Relaxed structures from a DFT study of Pt(MeCp)Me3 adsorbed on bare RuAl(110)

They can include metastable forms and reference structures, such as a clean host or a free molecule. Learned potentials proposed many of the starting structures, and made any amorphous part.

A slab (Al32C9H16PtRu32), relaxed in r2SCAN+rVV10 with the first 32 atoms held:
90
Lattice="11.9071 0 0 -5.9535 8.4196 0 0 0 27" pbc="T T F"
Al 1.488 0 5
Al 4.465 0 5
Al 7.442 0 5
Al 10.419 0 5
Ru 0 2.105 5
Ru 2.977 2.105 5
Ru 5.954 2.105 5
Ru 8.93 2.105 5
Al -1.488 4.21 5
Al 1.488 4.21 5
Al 4.465 4.21 5
Al 7.442 4.21 5
Ru -2.977 6.315 5
Ru 0 6.315 5
Ru 2.977 6.315 5
Ru 5.954 6.315 5
Ru 0 0 7.105
Ru 2.977 0 7.105
Ru 5.954 0 7.105
Ru 8.93 0 7.105
Al -1.488 2.105 7.105
Al 1.488 2.105 7.105
Al 4.465 2.105 7.105
Al 7.442 2.105 7.105
Ru -2.977 4.21 7.105
Ru 0 4.21 7.105
Ru 2.977 4.21 7.105
Ru 5.954 4.21 7.105
Al -4.465 6.315 7.105
Al -1.488 6.315 7.105
Al 1.488 6.315 7.105
Al 4.465 6.315 7.105
Al 1.485 0.013 9.186
Al 10.42 0.002 9.179
Ru -0.002 2.118 9.178
Ru 3.001 2.117 9.208
Ru 5.949 2.104 9.207
Ru 8.944 2.108 9.16
Al -1.488 4.213 9.248
Al 1.495 4.203 9.227
Al 7.432 4.213 9.227
Ru -2.992 6.309 9.179
Ru -0.009 6.307 9.171
Ru 2.99 6.309 9.177
Ru 5.949 6.306 9.205
Al -1.479 8.409 9.201
Al 1.469 8.409 9.205
Al 4.483 4.203 9.265
Al 7.495 2.083 11.123
Al 1.471 6.349 11.144
Al 1.497 2.065 11.239
Al -1.494 6.255 11.221
Al 4.456 6.293 11.228
Al -4.499 6.401 11.231
Ru 8.962 0.001 11.271
Ru 11.852 0.038 11.281
Al 4.512 2.135 11.303
Al -1.497 2.18 11.254
Ru 0.05 4.19 11.343
Ru 8.862 4.258 11.339
Ru -2.979 8.419 11.256
Ru 2.939 4.21 11.42
Ru -0.053 8.406 11.438
Ru 5.965 4.223 11.789
H 7.223 4.843 12.955
H -0.523 7.616 12.996
H 0.402 5.003 13.209
Pt 6.647 1.898 13.323
H 8.653 3.741 13.299
C 3.435 5.229 13.344
C 7.53 3.808 13.459
H 3.222 6.289 13.487
C 2.444 4.218 13.62
C 4.773 4.705 13.719
C -0.022 8.395 13.743
C 0.992 4.414 13.963
H 0.501 3.454 14.121
C 3.162 3.121 14.248
H 5.454 5.403 14.199
H 0.729 7.784 14.243
H 5.072 0.105 14.409
C 4.486 3.437 14.387
H 8.578 0.514 14.521
H 7.438 4.171 14.49
H 2.683 2.206 14.576
C 8.026 1.401 14.835
H 0.867 5.003 14.881
H 8.732 2.209 15.023
H 5.209 2.863 14.958
H 7.479 1.174 15.753

A slab (Al32C9H16PtRu32), relaxed in r2SCAN+rVV10 with the first 32 atoms held:
90
Lattice="11.9071 0 0 -5.9535 8.4196 0 0 0 27" pbc="T T F"
Al 1.488 0 5
Al 4.465 0 5
Al 7.442 0 5
Al 10.419 0 5
Ru 0 2.105 5
Ru 2.977 2.105 5
Ru 5.954 2.105 5
Ru 8.93 2.105 5
Al -1.488 4.21 5
Al 1.488 4.21 5
Al 4.465 4.21 5
Al 7.442 4.21 5
Ru -2.977 6.315 5
Ru 0 6.315 5
Ru 2.977 6.315 5
Ru 5.954 6.315 5
Ru 0 0 7.105
Ru 2.977 0 7.105
Ru 5.954 0 7.105
Ru 8.93 0 7.105
Al -1.488 2.105 7.105
Al 1.488 2.105 7.105
Al 4.465 2.105 7.105
Al 7.442 2.105 7.105
Ru -2.977 4.21 7.105
Ru 0 4.21 7.105
Ru 2.977 4.21 7.105
Ru 5.954 4.21 7.105
Al -4.465 6.315 7.105
Al -1.488 6.315 7.105
Al 1.488 6.315 7.105
Al 4.465 6.315 7.105
Al 7.438 0.007 9.182
Al 10.43 0.001 9.187
Ru -0.001 2.113 9.177
Ru 2.986 2.102 9.191
Ru 5.942 2.118 9.212
Ru 8.932 2.104 9.185
Al -1.484 4.211 9.195
Al 1.506 4.205 9.236
Al 4.45 4.21 9.217
Al 7.433 4.213 9.236
Ru -2.98 6.313 9.189
Ru -0.001 6.316 9.163
Ru 2.984 6.314 9.198
Ru 5.951 6.297 9.217
Al -4.469 8.412 9.197
Al -1.488 8.41 9.177
Al 1.509 2.035 11.189
Al 7.43 2.119 11.243
Al 1.481 6.406 11.169
Ru 11.884 0 11.296
Ru 8.944 0.079 11.262
Al 4.412 2.148 11.261
Al -1.452 2.15 11.284
Ru -2.951 4.212 11.31
Al -1.433 6.243 11.256
Al 4.444 6.333 11.268
Al -4.468 6.367 11.258
Ru -2.915 8.358 11.281
Ru -0.041 8.41 11.285
Ru 0.071 4.195 11.389
Ru 2.928 4.24 11.531
Ru 5.901 4.185 11.621
H 7.513 4.734 12.177
H 3.78 0.406 13.131
H 5.682 0.705 13.056
C 1.465 4.276 13.167
H 0.323 4.62 13.151
C 2.469 5.338 13.356
H 2.139 6.386 13.362
C 4.671 0.967 13.531
C 6.288 3.562 13.535
H 0.978 1.319 13.722
H 6.942 2.714 13.766
Pt 4.327 3.071 13.817
C 1.711 3.284 14.228
H 6.57 4.396 14.185
H 4.8 0.499 14.513
C 0.879 2.09 14.506
H -0.183 2.356 14.522
C 3.345 4.928 14.483
H 3.946 5.643 15.032
C 2.7 3.794 15.093
H 1.154 1.632 15.457
H 6.056 2.144 15.675
C 5.074 2.606 15.761
H 2.849 3.436 16.1
H 4.393 1.91 16.252
H 5.155 3.524 16.347

A slab (Al32C9H16PtRu32), relaxed in r2SCAN+rVV10 with the first 32 atoms held:
90
Lattice="11.9071 0 0 -5.9535 8.4196 0 0 0 27" pbc="T T F"
Al 1.488 0 5
Al 4.465 0 5
Al 7.442 0 5
Al 10.419 0 5
Ru 0 2.105 5
Ru 2.977 2.105 5
Ru 5.954 2.105 5
Ru 8.93 2.105 5
Al -1.488 4.21 5
Al 1.488 4.21 5
Al 4.465 4.21 5
Al 7.442 4.21 5
Ru -2.977 6.315 5
Ru 0 6.315 5
Ru 2.977 6.315 5
Ru 5.954 6.315 5
Ru 0 0 7.105
Ru 2.977 0 7.105
Ru 5.954 0 7.105
Ru 8.93 0 7.105
Al -1.488 2.105 7.105
Al 1.488 2.105 7.105
Al 4.465 2.105 7.105
Al 7.442 2.105 7.105
Ru -2.977 4.21 7.105
Ru 0 4.21 7.105
Ru 2.977 4.21 7.105
Ru 5.954 4.21 7.105
Al -4.465 6.315 7.105
Al -1.488 6.315 7.105
Al 1.488 6.315 7.105
Al 4.465 6.315 7.105
Al 4.461 0.002 9.19
Ru -0.006 2.105 9.187
Ru 2.973 2.109 9.186
Ru 5.96 2.108 9.185
Ru 8.934 2.11 9.19
Al -1.485 4.212 9.187
Al 1.492 4.209 9.205
Al 4.468 4.209 9.22
Al 7.435 4.212 9.205
Ru -2.974 6.313 9.192
Ru 0 6.314 9.193
Ru 2.972 6.304 9.193
Ru 5.954 6.308 9.19
Al -4.463 8.417 9.19
Al 1.494 8.418 9.187
Al 4.461 8.415 9.187
Al 4.468 2.098 11.23
Ru -0.003 0.004 11.277
Ru 5.96 -0.001 11.277
Ru 8.928 0.005 11.288
Al 1.482 2.11 11.26
Al 7.447 2.105 11.272
Al 10.419 2.098 11.297
Ru -2.958 4.208 11.278
Ru -0.015 4.208 11.286
Ru 2.974 4.213 11.342
Al -4.463 6.313 11.273
Al -1.486 6.32 11.288
Al 1.486 6.314 11.293
Al 4.46 6.325 11.263
Ru -2.981 8.418 11.309
Ru 5.963 4.215 11.353
H 3.357 3.611 13.219
H 5.991 3.574 13.255
H 3.086 0.24 13.5
H 5.666 0.539 14.019
H 5.45 5.19 13.952
C 5.877 4.214 14.174
C 3.101 3.909 14.273
H 3.027 4.991 14.355
H 2.15 3.446 14.538
C 2.787 0.313 14.564
H 1.895 0.937 14.622
H 6.87 4.332 14.608
H -3.434 7.723 14.889
C 5.282 0.882 14.973
C 3.919 0.849 15.367
Pt 4.635 3.106 15.39
H 4.411 5.713 15.899
C 6.055 1.408 16.06
H 7.125 1.545 16.067
C 4.526 4.828 16.522
C 3.835 1.38 16.694
C 5.163 1.703 17.12
H 5.446 4.918 17.102
H 3.671 4.75 17.195
H 2.935 1.46 17.285
H 5.434 2.12 18.078

A slab (Al32C9H16PtRu32), relaxed in r2SCAN+rVV10 with the first 32 atoms held:
90
Lattice="11.9071 0 0 -5.9535 8.4196 0 0 0 27" pbc="T T F"
Al 1.488 0 5
Al 4.465 0 5
Al 7.442 0 5
Al 10.419 0 5
Ru 0 2.105 5
Ru 2.977 2.105 5
Ru 5.954 2.105 5
Ru 8.93 2.105 5
Al -1.488 4.21 5
Al 1.488 4.21 5
Al 4.465 4.21 5
Al 7.442 4.21 5
Ru -2.977 6.315 5
Ru 0 6.315 5
Ru 2.977 6.315 5
Ru 5.954 6.315 5
Ru 0 0 7.105
Ru 2.977 0 7.105
Ru 5.954 0 7.105
Ru 8.93 0 7.105
Al -1.488 2.105 7.105
Al 1.488 2.105 7.105
Al 4.465 2.105 7.105
Al 7.442 2.105 7.105
Ru -2.977 4.21 7.105
Ru 0 4.21 7.105
Ru 2.977 4.21 7.105
Ru 5.954 4.21 7.105
Al -4.465 6.315 7.105
Al -1.488 6.315 7.105
Al 1.488 6.315 7.105
Al 4.465 6.315 7.105
Al 1.491 0.003 9.196
Al 4.468 0.019 9.218
Ru 0.001 2.11 9.171
Ru 2.984 2.121 9.2
Ru 5.954 2.122 9.207
Ru 8.924 2.103 9.159
Al -1.485 4.206 9.159
Al 1.485 4.211 9.241
Al 4.45 4.223 9.235
Al 7.441 4.22 9.218
Ru -2.965 6.32 9.182
Ru -0.007 6.314 9.178
Ru 2.973 6.303 9.202
Ru 5.955 6.303 9.227
Al 1.481 8.418 9.179
Al 4.47 8.411 9.193
Al 10.409 2.045 11.2
Al 1.495 2.068 11.217
Al 7.445 2.109 11.242
Al -1.462 6.294 11.24
Al 1.453 6.317 11.231
Al -4.404 6.39 11.24
Ru 8.889 0.003 11.254
Al 4.469 2.157 11.277
Ru -2.898 4.177 11.27
Al 4.434 6.313 11.308
Ru 5.948 8.399 11.308
Ru 3.022 0.034 11.351
Ru -0.038 4.15 11.395
Ru -0.002 8.411 11.354
Ru 2.908 4.23 11.523
Ru 5.993 4.257 11.53
H 7.611 4.725 12.141
C -1.459 7.736 12.95
H -0.132 4.245 13.211
H 0.084 0.626 13.263
C 0.914 3.674 13.275
H -2.4 8.279 13.284
H -0.631 8.327 13.408
Pt 4.51 3.272 13.531
H -1.475 6.773 13.48
C 6.258 4.198 13.6
C 2.075 4.449 13.688
H 2.013 5.526 13.789
H -1.122 1.727 13.981
H 7.102 3.652 14.023
C -0.097 1.368 14.099
C 0.901 2.46 14.111
H 6.132 5.164 14.1
C 2.787 3.678 14.71
H 6.24 1.773 14.93
C 2 2.486 14.926
H -0.032 0.768 15.008
C 5.219 2.108 15.123
H 4.572 1.234 15.229
H 2.254 1.71 15.636
H 3.238 4.182 15.564
H 5.204 2.671 16.059

A slab (Al32C9H16PtRu32), relaxed in rev-vdW-DF2 with the first 32 atoms held:
90
Lattice="11.9714 0 0 -5.9857 8.465 0 0 0 27.1458" pbc="T T F"
Al 1.496 0 5.027
Al 4.489 0 5.027
Al 7.482 0 5.027
Al 10.475 0 5.027
Ru 0 2.116 5.027
Ru 2.993 2.116 5.027
Ru 5.986 2.116 5.027
Ru 8.978 2.116 5.027
Al -1.496 4.233 5.027
Al 1.496 4.233 5.027
Al 4.489 4.233 5.027
Al 7.482 4.233 5.027
Ru -2.993 6.349 5.027
Ru 0 6.349 5.027
Ru 2.993 6.349 5.027
Ru 5.986 6.349 5.027
Ru 0 0 7.143
Ru 2.993 0 7.143
Ru 5.986 0 7.143
Ru 8.978 0 7.143
Al -1.496 2.116 7.143
Al 1.496 2.116 7.143
Al 4.489 2.116 7.143
Al 7.482 2.116 7.143
Ru -2.993 4.233 7.143
Ru 0 4.233 7.143
Ru 2.993 4.233 7.143
Ru 5.986 4.233 7.143
Al -4.489 6.349 7.143
Al -1.496 6.349 7.143
Al 1.496 6.349 7.143
Al 4.489 6.349 7.143
Al 1.492 0.015 9.227
Al 10.477 0.004 9.215
Ru -0.001 2.133 9.226
Ru 8.994 2.123 9.205
Ru -3.01 6.343 9.226
Ru -0.008 6.343 9.22
Ru 3.007 6.341 9.223
Al -1.486 8.455 9.245
Ru 3.015 2.13 9.258
Ru 5.978 2.114 9.263
Al -1.5 4.238 9.287
Al 1.507 4.229 9.266
Al 4.508 4.223 9.319
Al 7.465 4.234 9.275
Ru 5.981 6.337 9.252
Al 1.476 8.456 9.254
Al 7.549 2.086 11.192
Al 1.485 6.392 11.226
Ru 11.911 0.035 11.319
Al 1.502 2.072 11.323
Al -1.506 2.194 11.336
Al -1.504 6.291 11.295
Al 4.485 6.318 11.3
Al -4.528 6.436 11.308
Ru -2.998 8.462 11.298
Ru 3.044 8.461 11.309
Al 4.526 2.148 11.393
Ru 0.047 4.218 11.371
Ru 8.909 4.285 11.381
Ru 2.945 4.228 11.471
Ru -0.061 8.454 11.482
Ru 5.991 4.239 11.856
H 7.234 4.869 13.061
H -0.532 7.659 13.063
H 0.387 4.932 13.283
Pt 6.676 1.903 13.395
H 8.693 3.766 13.353
C 3.437 5.207 13.418
C 7.565 3.826 13.533
H 3.21 6.272 13.566
C 2.454 4.182 13.695
C 4.784 4.698 13.794
C -0.029 8.435 13.814
C 1.003 4.384 14.059
C 3.185 3.092 14.333
H 0.515 3.424 14.273
H 5.459 5.411 14.281
H 0.729 7.82 14.316
H 5.091 0.103 14.486
C 4.511 3.423 14.47
H 8.608 0.497 14.601
H 7.487 4.166 14.583
H 2.712 2.169 14.671
C 8.067 1.402 14.91
H 0.897 5.022 14.957
H 8.789 2.211 15.079
H 5.241 2.864 15.06
H 7.518 1.199 15.841

A slab (Al32C9H16PtRu32), relaxed in vdW-DF2 with the first 32 atoms held:
90
Lattice="12.2309 0 0 -6.1155 8.6486 0 0 0 27.7344" pbc="T T F"
Al 1.528 0 5.136
Al 4.586 0 5.136
Al 7.644 0 5.136
Al 10.702 0 5.136
Ru 0 2.162 5.136
Ru 3.058 2.162 5.136
Ru 6.116 2.162 5.136
Ru 9.173 2.162 5.136
Al -1.529 4.324 5.136
Al 1.529 4.324 5.136
Al 4.586 4.324 5.136
Al 7.644 4.324 5.136
Ru -3.058 6.487 5.136
Ru 0 6.487 5.136
Ru 3.058 6.487 5.136
Ru 6.116 6.487 5.136
Ru 0 0 7.298
Ru 3.058 0 7.298
Ru 6.116 0 7.298
Ru 9.173 0 7.298
Al -1.528 2.162 7.298
Al 1.529 2.162 7.298
Al 4.586 2.162 7.298
Al 7.644 2.162 7.298
Ru -3.058 4.324 7.298
Ru 0 4.324 7.298
Ru 3.058 4.324 7.298
Ru 6.116 4.324 7.298
Al -4.586 6.487 7.298
Al -1.528 6.487 7.298
Al 1.529 6.487 7.298
Al 4.586 6.487 7.298
Al 1.531 0.006 9.405
Al 10.699 0 9.405
Ru -0.002 2.171 9.422
Ru 9.175 2.171 9.438
Al -1.507 4.325 9.416
Ru -3.062 6.482 9.415
Ru -0.009 6.48 9.434
Ru 3.064 6.466 9.416
Ru 6.118 6.486 9.441
Al 4.607 0.011 9.454
Al 7.625 0.005 9.458
Ru 3.064 2.184 9.45
Ru 6.121 2.163 9.488
Al 1.508 4.328 9.495
Al 4.609 4.317 9.502
Al 7.609 4.321 9.459
Al 1.496 2.135 11.545
Ru -2.982 4.35 11.524
Al 4.577 6.414 11.543
Al -1.532 6.529 11.54
Al 1.524 6.554 11.478
Ru -3.124 8.636 11.541
Al -1.504 2.165 11.562
Al 4.556 2.179 11.639
Al 7.738 2.159 11.619
Al 7.66 6.447 11.563
Ru 3.147 8.618 11.553
Ru 6.107 8.632 11.553
Ru 6.106 0.022 11.709
Ru -0.02 4.332 11.742
Ru 2.934 4.325 11.692
Ru 6.132 4.303 11.731
H -0.175 7.836 13.442
H 5.96 5.098 13.493
Pt 6.358 2.151 13.717
C 2.175 4.355 13.986
C 0.699 4.477 14.047
C 6.168 0.028 14.184
C 6.251 4.265 14.217
H 2.821 5.211 14.152
H 0.21 5.43 14.225
C 2.486 3.054 14.509
H 3.483 2.658 14.636
C 0.194 3.262 14.62
H -1.917 3.745 14.684
H 7.182 4.606 14.663
H 0.941 8.327 14.707
H 10.656 2.013 14.799
C 1.293 2.39 14.843
H -0.819 8.623 14.841
H 5.439 4.328 14.947
C -1.218 3.008 15.085
H 1.218 1.38 15.222
H 8.072 1.453 15.687
C 7.184 2.081 15.743
H 7.447 3.074 16.094
H -1.262 3.057 16.179
H 6.447 1.63 16.407

A slab (Al32C9H16PtRu32), relaxed in rev-vdW-DF2 with the first 32 atoms held:
90
Lattice="11.9714 0 0 -5.9857 8.465 0 0 0 27.1458" pbc="T T F"
Al 1.496 0 5.027
Al 4.489 0 5.027
Al 7.482 0 5.027
Al 10.475 0 5.027
Ru 0 2.116 5.027
Ru 2.993 2.116 5.027
Ru 5.986 2.116 5.027
Ru 8.978 2.116 5.027
Al -1.496 4.233 5.027
Al 1.496 4.233 5.027
Al 4.489 4.233 5.027
Al 7.482 4.233 5.027
Ru -2.993 6.349 5.027
Ru 0 6.349 5.027
Ru 2.993 6.349 5.027
Ru 5.986 6.349 5.027
Ru 0 0 7.143
Ru 2.993 0 7.143
Ru 5.986 0 7.143
Ru 8.978 0 7.143
Al -1.496 2.116 7.143
Al 1.496 2.116 7.143
Al 4.489 2.116 7.143
Al 7.482 2.116 7.143
Ru -2.993 4.233 7.143
Ru 0 4.233 7.143
Ru 2.993 4.233 7.143
Ru 5.986 4.233 7.143
Al -4.489 6.349 7.143
Al -1.496 6.349 7.143
Al 1.496 6.349 7.143
Al 4.489 6.349 7.143
Al 1.502 0.006 9.241
Al 7.471 0 9.222
Ru 0.002 2.123 9.221
Ru 3.002 2.136 9.25
Ru 8.972 2.113 9.207
Al -1.49 4.228 9.2
Ru -0.006 6.347 9.223
Ru 2.992 6.336 9.25
Ru -2.982 6.353 9.227
Al 4.497 8.456 9.233
Al 4.491 0.02 9.262
Ru 5.985 2.135 9.258
Al 1.494 4.235 9.29
Al 4.475 4.246 9.288
Al 7.476 4.241 9.263
Ru 5.988 6.333 9.275
Al 1.51 2.079 11.299
Al 7.483 2.111 11.323
Al 10.459 2.057 11.282
Ru -2.918 4.199 11.306
Al -1.473 6.325 11.302
Al -4.431 6.437 11.312
Al 1.457 6.357 11.304
Ru 5.976 8.448 11.347
Ru 2.955 8.464 11.294
Ru 3.04 0.036 11.398
Al 4.492 2.168 11.363
Ru -0.04 4.167 11.443
Al 4.465 6.349 11.393
Ru -0.007 8.458 11.395
Ru 2.923 4.27 11.568
Ru 6.035 4.278 11.585
H 7.663 4.768 12.205
C -1.464 7.779 13.013
H -0.182 4.315 13.291
H -2.411 8.325 13.349
H -0.032 0.718 13.351
C 0.851 3.734 13.368
H -1.48 6.809 13.548
H -0.627 8.375 13.469
Pt 4.521 3.344 13.599
C 6.333 4.174 13.661
C 2.044 4.498 13.73
H 1.989 5.585 13.835
H -1.202 1.823 14.131
H 7.162 3.576 14.064
C -0.171 1.445 14.218
C 0.843 2.527 14.209
H 6.272 5.146 14.18
C 2.767 3.732 14.756
H 6.223 1.809 15.034
C 1.969 2.545 14.999
H -0.088 0.827 15.124
C 5.195 2.159 15.21
H 4.529 1.288 15.295
H 3.218 4.253 15.61
H 2.234 1.766 15.714
H 5.167 2.724 16.154

A slab (Al32C9H16PtRu32), relaxed in vdW-DF2 with the first 32 atoms held:
90
Lattice="12.2309 0 0 -6.1155 8.6486 0 0 0 27.7344" pbc="T T F"
Al 1.528 0 5.136
Al 4.586 0 5.136
Al 7.644 0 5.136
Al 10.702 0 5.136
Ru 0 2.162 5.136
Ru 3.058 2.162 5.136
Ru 6.116 2.162 5.136
Ru 9.173 2.162 5.136
Al -1.529 4.324 5.136
Al 1.529 4.324 5.136
Al 4.586 4.324 5.136
Al 7.644 4.324 5.136
Ru -3.058 6.487 5.136
Ru 0 6.487 5.136
Ru 3.058 6.487 5.136
Ru 6.116 6.487 5.136
Ru 0 0 7.298
Ru 3.058 0 7.298
Ru 6.116 0 7.298
Ru 9.173 0 7.298
Al -1.528 2.162 7.298
Al 1.529 2.162 7.298
Al 4.586 2.162 7.298
Al 7.644 2.162 7.298
Ru -3.058 4.324 7.298
Ru 0 4.324 7.298
Ru 3.058 4.324 7.298
Ru 6.116 4.324 7.298
Al -4.586 6.487 7.298
Al -1.528 6.487 7.298
Al 1.529 6.487 7.298
Al 4.586 6.487 7.298
Al 7.637 0.01 9.437
Ru 0.006 2.161 9.425
Ru 3.059 2.186 9.448
Ru 9.175 2.168 9.418
Al 1.488 4.328 9.394
Ru -3.042 6.477 9.442
Ru -0.007 6.488 9.439
Ru 3.068 6.482 9.426
Al -4.565 8.646 9.434
Al 4.589 8.647 9.413
Al 4.579 0.017 9.454
Ru 6.113 2.183 9.461
Al -1.496 4.321 9.463
Al 4.585 4.33 9.495
Al 7.637 4.325 9.453
Ru 6.121 6.46 9.461
Al -1.505 2.187 11.547
Al 1.508 6.591 11.534
Ru 6.089 8.636 11.546
Ru 6.073 0.014 11.622
Ru 9.198 0.026 11.556
Al 1.55 2.055 11.562
Al 7.619 2.125 11.589
Al 4.576 2.216 11.599
Ru 9.167 4.277 11.58
Ru 2.889 4.381 11.588
Al -1.501 6.394 11.582
Al 4.558 6.481 11.585
Al -4.556 6.572 11.561
Ru -3.006 8.646 11.638
Ru 0.106 4.269 11.766
Ru 6.114 4.37 11.934
H 7.758 4.927 12.533
C -1.518 7.79 13.415
Pt 4.159 3.49 13.803
H -2.41 8.329 13.786
H -0.642 8.345 13.797
H -1.518 6.819 13.921
C 5.958 4.482 14.036
H 11.087 1.08 14.172
H -1.017 4.533 14.242
C -0.059 4.032 14.258
C 1.185 4.707 14.314
H 1.303 5.78 14.293
H 5.766 5.461 14.479
H 6.709 3.94 14.61
C 0.123 2.705 14.866
C 2.183 3.816 14.941
C -0.963 1.685 15.072
H 10.316 2.161 15.327
C 1.431 2.592 15.267
H 5.779 1.976 15.389
H 4.096 1.402 15.536
C 4.74 2.28 15.514
H 2.754 4.291 15.739
H 1.855 1.732 15.766
H -0.697 0.993 15.875
H 4.628 2.849 16.438
